Relaxed surfaces of Cs3In2Bi2 (Immm)

Miller indices refer to the conventional cell with roughly a = 4.8 Å, b = 6.2 Å, c = 22.9 Å. A slab's termination, or an adsorbate's site, needn't be the most stable one. Unless it was free, the lattice is the bulk crystal's, which may come from another functional.

A (001) slab (2 Bi, 3 Cs and 2 In atoms), relaxed in RPBE:
7
Lattice="4.9553 0 0 0 6.4446 0 0 0 24.9785" pbc="T T F"
Cs 2.478 0 8.211
Bi 0 3.222 9.345
In 2.478 3.222 11.049
Cs 0 0 12.489
In 2.478 3.222 13.929
Bi 0 3.222 15.634
Cs 2.478 0 16.767

A (001) slab with H added as an adsorbate (2 Bi, 3 Cs, 1 H and 2 In atoms), relaxed in RPBE with the first 4 atoms held:
8
Lattice="4.9553 0 0 0 6.4446 0 0 0 24.9785" pbc="T T F"
Cs 2.478 0 6.961
Bi 0 3.222 8.095
In 2.478 3.222 9.799
Cs 0 0 11.239
H 2.478 5.421 12.465
In 2.478 3.53 12.76
Bi 0 3.006 14.384
Cs 2.478 6.392 15.422

A (001) slab with H added as an adsorbate (2 Bi, 3 Cs, 1 H and 2 In atoms), relaxed in RPBE with the first 4 atoms held:
8
Lattice="4.9553 0 0 0 6.4446 0 0 0 24.9785" pbc="T T F"
Cs 2.478 0 6.961
Bi 0 3.222 8.095
In 2.478 3.222 9.799
Cs 0 0 11.239
In 2.478 3.944 12.718
Bi 0 2.725 14.263
H 0 4.013 15.617
Cs 2.478 6.237 15.712

A (001) slab with CO added as an adsorbate (2 Bi, 1 C, 3 Cs, 2 In and 1 O atoms), relaxed in RPBE with the first 4 atoms held:
9
Lattice="4.9553 0 0 0 6.4446 0 0 0 24.9785" pbc="T T F"
Cs 2.478 0 6.961
Bi 0 3.222 8.095
In 2.478 3.222 9.799
Cs 0 0 11.239
In 2.479 3.249 12.685
Bi 0.003 3.225 14.373
Cs 2.467 0.013 15.626
C 0.342 1.779 18.044
O 4.954 2.593 18.779

A (001) slab with CO added as an adsorbate (2 Bi, 1 C, 3 Cs, 2 In and 1 O atoms), relaxed in RPBE with the first 4 atoms held:
9
Lattice="4.9553 0 0 0 6.4446 0 0 0 24.9785" pbc="T T F"
Cs 2.478 0 6.961
Bi 0 3.222 8.095
In 2.478 3.222 9.799
Cs 0 0 11.239
In 2.478 3.241 12.685
Bi 0 3.24 14.37
Cs 2.478 0.043 15.616
C 2.478 1.213 19.11
O 2.478 1.777 20.107

A (001) slab with CO added as an adsorbate (2 Bi, 1 C, 3 Cs, 2 In and 1 O atoms), relaxed in RPBE with the first 4 atoms held:
9
Lattice="4.9553 0 0 0 6.4446 0 0 0 24.9785" pbc="T T F"
Cs 2.478 0 6.961
Bi 0 3.222 8.095
In 2.478 3.222 9.799
Cs 0 0 11.239
In 2.478 3.234 12.686
Bi 0.001 3.251 14.374
Cs 2.477 0.039 15.631
C 2.357 2.731 18.15
O 2.368 3.776 18.623

A (001) slab with CO2H added as an adsorbate (2 Bi, 1 C, 3 Cs, 1 H, 2 In and 2 O atoms), relaxed in RPBE with the first 4 atoms held:
11
Lattice="4.9553 0 0 0 6.4446 0 0 0 24.9785" pbc="T T F"
Cs 2.478 0 6.961
Bi 0 3.222 8.095
In 2.478 3.222 9.799
Cs 0 0 11.239
In 2.502 4.045 12.795
Bi 0.024 2.547 14.001
Cs 2.573 0.286 16.104
C 4.64 3.514 16.115
H 1.608 3.673 16.445
O 3.526 3.698 16.634
O 0.759 3.9 16.893

A (001) slab with CO2H added as an adsorbate (2 Bi, 1 C, 3 Cs, 1 H, 2 In and 2 O atoms), relaxed in RPBE with the first 4 atoms held:
11
Lattice="4.9553 0 0 0 6.4446 0 0 0 24.9785" pbc="T T F"
Cs 2.478 0 6.961
Bi 0 3.222 8.095
In 2.478 3.222 9.799
Cs 0 0 11.239
In 2.478 2.375 12.78
Bi 4.955 3.897 14.047
Cs 2.481 0.039 15.942
C 0.005 3.096 16.281
O 0.006 1.958 16.759
O 0.012 4.171 17.198
H 0.017 3.747 18.087

A (001) slab with CO2H added as an adsorbate (2 Bi, 1 C, 3 Cs, 1 H, 2 In and 2 O atoms), relaxed in RPBE with the first 4 atoms held:
11
Lattice="4.9553 0 0 0 6.4446 0 0 0 24.9785" pbc="T T F"
Cs 2.478 0 6.961
Bi 0 3.222 8.095
In 2.478 3.222 9.799
Cs 0 0 11.239
In 2.473 4.063 12.833
Bi 4.95 2.453 14.029
H 4.936 5.198 15.143
C 4.937 3.549 16.119
O 4.933 4.952 16.097
Cs 2.461 0.8 16.671
O 4.932 3.02 17.234

A (001) slab (2 Bi, 3 Cs and 2 In atoms), relaxed in RPBE with the first 4 atoms held:
7
Lattice="4.9553 0 0 0 6.4446 0 0 0 24.9785" pbc="T T F"
Cs 2.478 0 6.961
Bi 0 3.222 8.095
In 2.478 3.222 9.799
Cs 0 0 11.239
In 2.479 3.223 12.682
Bi 0.001 3.221 14.385
Cs 2.478 6.438 15.52

A (001) slab with O added as an adsorbate (2 Bi, 3 Cs, 2 In and 1 O atoms), relaxed in RPBE with the first 4 atoms held:
8
Lattice="4.9553 0 0 0 6.4446 0 0 0 24.9785" pbc="T T F"
Cs 2.478 0 6.961
Bi 0 3.222 8.095
In 2.478 3.222 9.799
Cs 0 0 11.239
In 2.099 3.196 12.684
O 3.344 2.91 14.393
Bi 0.416 3.341 15.021
Cs 2.97 0.237 15.605

A (001) slab with O added as an adsorbate (2 Bi, 3 Cs, 2 In and 1 O atoms), relaxed in RPBE with the first 4 atoms held:
8
Lattice="4.9553 0 0 0 6.4446 0 0 0 24.9785" pbc="T T F"
Cs 2.478 0 6.961
Bi 0 3.222 8.095
In 2.478 3.222 9.799
Cs 0 0 11.239
In 2.079 3.222 12.693
O 3.306 3.222 14.434
Bi 0.416 3.222 15.059
Cs 2.976 0 15.495

A (001) slab with O added as an adsorbate (2 Bi, 3 Cs, 2 In and 1 O atoms), relaxed in RPBE with the first 4 atoms held:
8
Lattice="4.9553 0 0 0 6.4446 0 0 0 24.9785" pbc="T T F"
Cs 2.478 0 6.961
Bi 0 3.222 8.095
In 2.478 3.222 9.799
Cs 0 0 11.239
In 2.506 3.3 12.762
O 3.747 1.604 13.434
Bi 0.051 3.056 14.588
Cs 2.654 0.049 15.511

A (001) slab (2 Bi, 3 Cs and 2 In atoms), relaxed in r2SCAN+rVV10:
7
Lattice="4.7372 0 0 0 6.129 0 0 0 24.6789" pbc="T T F"
Cs 2.369 0 8.193
Bi 0 3.065 9.278
In 2.369 3.065 10.961
Cs 0 0 12.339
In 2.369 3.065 13.718
Bi 0 3.065 15.401
Cs 2.369 0 16.486

A (001) slab with Bi2CsIn2 beyond the crystal's formula (8 Bi, 10 Cs and 8 In atoms), relaxed in r2SCAN+rVV10:
26
Lattice="7.7464 0 0 1.9524 7.4963 0 0 0 35.9105" pbc="T T F"
Cs 3.401 5.622 7.962
Bi 2.425 1.874 9.273
Bi 7.274 5.622 9.274
In 3.929 0.044 10.879
In 8.666 3.704 10.879
Cs 7.735 0.015 12.183
Cs 4.861 3.733 12.183
In 0.992 3.76 13.685
In 5.81 7.484 13.685
Bi 2.425 1.874 15.366
Bi 7.274 5.622 15.365
Cs 6.298 1.874 16.491
Cs 3.401 5.622 16.494
Cs 2.425 1.874 19.42
Cs 7.274 5.622 19.416
Bi 6.298 1.874 20.545
Bi 3.401 5.622 20.545
In 4.865 3.76 22.225
In 9.683 7.484 22.225
Cs 3.862 0.015 23.728
Cs 0.988 3.733 23.728
In 0.056 0.044 25.032
In 4.793 3.704 25.032
Bi 6.298 1.874 26.637
Bi 3.401 5.622 26.636
Cs 7.274 5.622 27.948

A (001) slab with OH added as an adsorbate (2 Bi, 3 Cs, 1 H, 2 In and 1 O atoms), relaxed in RPBE with the first 4 atoms held:
9
Lattice="4.9553 0 0 0 6.4446 0 0 0 24.9785" pbc="T T F"
Cs 2.478 0 6.961
Bi 0 3.222 8.095
In 2.478 3.222 9.799
Cs 0 0 11.239
In 2.478 3.412 12.733
Bi 0 3.247 14.399
Cs 2.477 0.045 16.066
O 4.954 1.546 16.471
H 4.953 2.248 17.143

A (001) slab with OH added as an adsorbate (2 Bi, 3 Cs, 1 H, 2 In and 1 O atoms), relaxed in RPBE with the first 4 atoms held:
9
Lattice="4.9553 0 0 0 6.4446 0 0 0 24.9785" pbc="T T F"
Cs 2.478 0 6.961
Bi 0 3.222 8.095
In 2.478 3.222 9.799
Cs 0 0 11.239
In 2.706 3.222 12.794
Bi 0.274 3.222 14.46
Cs 2.39 0 16.218
O 1.616 3.222 16.716
H 0.858 3.222 17.325

A (001) slab with OH added as an adsorbate (2 Bi, 3 Cs, 1 H, 2 In and 1 O atoms), relaxed in RPBE with the first 4 atoms held:
9
Lattice="4.9553 0 0 0 6.4446 0 0 0 24.9785" pbc="T T F"
Cs 2.478 0 6.961
Bi 0 3.222 8.095
In 2.478 3.222 9.799
Cs 0 0 11.239
In 2.478 3.259 12.795
Bi 0 3.213 14.377
Cs 2.478 6.362 16.141
O 2.478 2.688 16.515
H 2.478 3.067 17.41

A (017) slab (8 Bi, 12 Cs and 8 In atoms, net moment 0.4 μB), relaxed in r2SCAN+rVV10:
28
Lattice="4.7339 0 0 2.3669 24.1986 0 0 0 27.472" pbc="T T F"
Bi 4.734 20.539 8.464
Cs 2.367 23.679 8.552
Cs 4.734 16.541 9.228
In 2.367 13.539 9.515
In 2.367 19.814 9.928
Cs 2.367 9.345 10.26
Bi 4.734 12.175 10.697
Bi 2.367 1.604 11.003
Cs 4.734 4.704 11.362
In 2.367 18.218 12.255
In 4.734 0.638 12.401
Cs 4.734 21.671 12.52
Cs 2.367 14.317 13.239
Bi 2.367 7.015 13.611
Bi 4.734 17.628 13.861
Cs 4.734 10.327 14.233
Cs 2.367 2.973 14.952
In 2.367 24.005 15.071
In 4.734 6.425 15.217
Cs 2.367 19.939 16.11
Bi 4.734 23.039 16.469
Bi 2.367 12.468 16.775
Cs 4.734 15.299 17.212
In 4.734 4.83 17.544
In 4.734 11.104 17.957
Cs 2.367 8.103 18.244
Cs 4.734 0.964 18.92
Bi 2.367 4.104 19.008
